Relaxed crystal structures

Fe4Al3 (R-3m), relaxed in r2SCAN:
{"group": "R-3m", "cell": {"a": 4.141, "c": 17.805}, "sites": [["Al", "3a", 0, 0, 0], ["Fe", "6c", 0, 0, 0.1524], ["Fe", "6c", 0, 0, 0.29], ["Al", "6c", 0, 0, 0.4278]]}

Fe4Al3 (R-3m), no spin, relaxed in r2SCAN:
{"group": "R-3m", "cell": {"a": 3.958, "c": 17.437}, "sites": [["Al", "3a", 0, 0, 0], ["Fe", "6c", 0, 0, 0.1462], ["Fe", "6c", 0, 0, 0.2827], ["Al", "6c", 0, 0, 0.4251]]}

Fe5Co3 (Im-3m), relaxed in OFR2:
{"group": "Im-3m", "cell": {"a": 5.627}, "sites": [["Fe", "2a", 0, 0, 0], ["Fe", "8c", 0.25, 0.25, 0.25], ["Co", "6b", 0, 0.5, 0.5]]}
